Relaxed structures from a DFT study of these cases:
- the reaction O-H* + RuO4 → O-RuO3(OH)* on amorphous Al2O3 with 7.2 OH per nm²
- RuO4 adsorbed on amorphous Al2O3 with 7.2 OH per nm²

They can include metastable forms and reference structures, such as a clean host or a free molecule. Learned potentials proposed many of the starting structures, and made any amorphous part.

A slab (Al36H14O61), relaxed in r2SCAN+rVV10 with the first 52 atoms held:
111
Lattice="10.3634 0 0 -0.0736 10.699 0 0 0 30" pbc="T T F"
H 0.559 4.656 6
H 9.607 0.713 6.199
H 5.632 10.403 6.731
O 0.467 5.129 6.829
O 9.748 10.666 6.761
H 9.216 6.821 7.071
O 5.081 10.394 7.52
H 5.85 3.325 7.611
H 1.074 0.032 7.696
O 8.667 6.339 7.703
O 9.895 2.857 7.856
O 7.309 9.059 7.923
O 7.394 1.112 8.008
O 5.21 2.731 8.013
O 2.407 3.369 8.13
Al 9.449 4.684 8.081
Al 1.776 5.05 8.104
O 2.843 6.349 8.106
Al 8.641 10.293 8.097
O 1.708 0.529 8.281
Al 1.059 2.227 8.485
Al 5.694 1.061 8.626
O 7.882 4.029 8.639
O 9.609 8.793 8.656
Al 8.473 2.212 8.85
Al 5.698 9.097 8.78
Al 8.071 7.672 8.858
O 3.776 9.044 9.201
Al 3.864 3.176 9.336
O 0.419 4.942 9.326
O 9.387 0.712 9.424
Al 3.141 7.388 9.432
O 4.031 1.361 9.509
O 6.329 7.542 9.528
Al 2.936 10.63 9.5
O 5.972 10.427 9.972
Al 6.879 4.149 10.114
O 0.801 2.328 10.245
O 5.134 4.168 10.174
Al 10.305 8.272 10.16
O 1.593 7.613 10.329
O 9.011 7.104 10.36
O 7.605 2.534 10.503
O 2.728 4.054 10.619
Al 0.226 0.58 10.739
O 4.096 6.629 10.674
Al 0.954 4.024 10.781
O 1.936 10.629 10.955
O 7.274 5.504 11.122
Al 5.875 6.843 11.183
O 9.971 9.604 11.252
Al 4.009 4.947 11.604
Al 5.887 10.123 11.642
Al 8.892 5.933 11.7
O 10.055 4.546 11.953
Al 8.015 1.817 12.089
Al 1.988 7.267 12.083
O 9.745 1.329 12.21
O 6.371 8.449 12.192
O 4.388 10.534 12.501
O 6.891 0.552 12.576
O 2.476 5.649 12.569
O 5.235 5.971 12.621
O 0.266 7.422 12.663
Al 2.552 10.396 12.689
O 4.512 3.569 12.771
Al 10.093 9.123 12.897
O 2.734 8.533 13.063
O 7.63 3.124 13.179
O 2.307 1.427 13.323
O 8.612 5.927 13.511
O 0.877 10.225 13.533
Al 0.397 1.205 13.711
Al 3.491 2.588 13.832
Al 6.011 3.333 13.783
Al 9.673 4.36 13.809
Al 7.061 8.506 13.872
Al 5.341 0.232 14.046
O 8.812 8.618 13.961
O 0.302 2.914 14.341
Al 2.267 5.354 14.312
Al 5.128 6.14 14.325
O 5.069 1.911 14.497
O 0.547 5.511 14.534
Al 9.957 7.038 14.459
H 1.247 3.25 14.657
O 2.621 3.737 14.8
O 6.489 7.144 14.806
O 6.617 9.99 14.787
O 9.397 0.921 14.921
O 6.045 4.715 14.918
O 3.492 6.566 14.879
Al 2.845 8.334 14.933
O 3.881 9.988 14.907
Al 7.642 5.627 15.094
O 0.981 8.043 15.173
O 8.655 4.135 15.341
Al 8.043 10.652 15.653
Al 9.171 2.51 15.862
O 8.854 6.739 15.942
H 3.885 10.058 15.879
H 0.836 8.362 16.073
H 8.571 7.584 16.348
O 7.611 1.559 16.363
O 3.002 8.612 16.691
O 8.487 9.416 16.79
H 7.011 1.769 17.079
O 10.122 2.464 17.288
H 3.042 7.867 17.288
H 0.329 3.192 17.529
H 8.983 9.669 17.57

A slab (Al36H14O65Ru), relaxed in r2SCAN+rVV10 with the first 52 atoms held:
116
Lattice="10.3634 0 0 -0.0736 10.699 0 0 0 30" pbc="T T F"
H 0.559 4.656 6
H 9.607 0.713 6.198
H 5.632 10.403 6.731
O 0.467 5.129 6.828
O 9.748 10.666 6.761
H 9.216 6.821 7.071
O 5.081 10.394 7.52
H 5.85 3.325 7.611
H 1.074 0.032 7.696
O 8.667 6.339 7.703
O 9.895 2.857 7.856
O 7.309 9.059 7.923
O 7.394 1.112 8.008
O 5.21 2.731 8.013
O 2.407 3.369 8.13
Al 9.449 4.684 8.081
Al 1.776 5.05 8.104
O 2.843 6.349 8.106
Al 8.641 10.293 8.097
O 1.708 0.529 8.281
Al 1.059 2.227 8.485
Al 5.694 1.061 8.626
O 7.882 4.029 8.639
O 9.609 8.793 8.656
Al 8.473 2.212 8.85
Al 5.698 9.097 8.78
Al 8.071 7.672 8.858
O 3.776 9.044 9.201
Al 3.864 3.176 9.336
O 0.419 4.942 9.326
O 9.387 0.712 9.424
Al 3.141 7.388 9.432
O 4.031 1.361 9.509
O 6.329 7.542 9.528
Al 2.936 10.63 9.5
O 5.972 10.427 9.972
Al 6.879 4.149 10.114
O 0.801 2.328 10.245
O 5.134 4.168 10.174
Al 10.305 8.272 10.16
O 1.593 7.613 10.329
O 9.011 7.104 10.36
O 7.605 2.534 10.503
O 2.728 4.054 10.619
Al 0.226 0.58 10.739
O 4.096 6.629 10.674
Al 0.954 4.024 10.781
O 1.936 10.629 10.955
O 7.274 5.504 11.122
Al 5.875 6.843 11.183
O 9.971 9.604 11.252
Al 4.009 4.947 11.604
Al 8.89 5.937 11.704
Al 5.939 10.142 11.675
O 10.068 4.559 11.969
Al 8.072 1.798 12.063
Al 1.966 7.262 12.075
O 9.816 1.385 12.187
O 6.34 8.411 12.172
O 7.2 0.377 12.451
O 2.468 5.651 12.574
O 5.222 5.954 12.623
O 4.438 10.536 12.608
O 0.247 7.429 12.677
Al 2.551 10.389 12.701
O 4.505 3.55 12.782
Al 10.05 9.131 12.889
O 2.74 8.521 13.04
O 7.603 3.051 13.199
O 2.293 1.428 13.319
O 8.614 5.917 13.522
O 0.865 10.205 13.518
Al 0.409 1.197 13.684
Al 3.468 2.591 13.836
Al 5.995 3.283 13.797
Al 9.707 4.39 13.823
Al 7.027 8.496 13.828
O 8.783 8.625 13.978
Al 5.075 0.127 14.302
Al 2.265 5.367 14.313
Al 5.117 6.13 14.324
O 0.295 2.91 14.351
O 5.016 1.878 14.535
Al 9.944 7.068 14.498
O 0.556 5.551 14.568
H 1.242 3.244 14.679
O 6.501 9.963 14.73
O 9.356 0.882 14.832
O 2.602 3.75 14.798
O 6.477 7.135 14.79
O 6.037 4.694 14.917
O 3.471 6.602 14.889
Al 2.771 8.347 14.894
O 3.497 10.064 14.981
Al 7.632 5.612 15.088
O 0.962 8.077 15.243
O 8.678 4.126 15.357
Al 7.964 10.643 15.547
Al 9.168 2.46 15.763
H 0.725 8.882 15.754
O 8.822 6.733 15.954
O 7.592 1.563 16.28
H 8.522 7.58 16.344
O 1.322 10.357 16.576
H 0.927 0.523 16.652
O 8.413 9.431 16.712
O 2.921 1.563 16.842
O 3.14 8.557 16.753
H 6.867 1.794 16.86
O 4.938 10.672 16.872
O 10.279 2.139 17.081
Ru 3.233 10.632 17.054
H 0.488 2.818 17.438
H 2.638 8.085 17.426
H 8.931 9.7 17.474
O 3.05 10.262 18.687
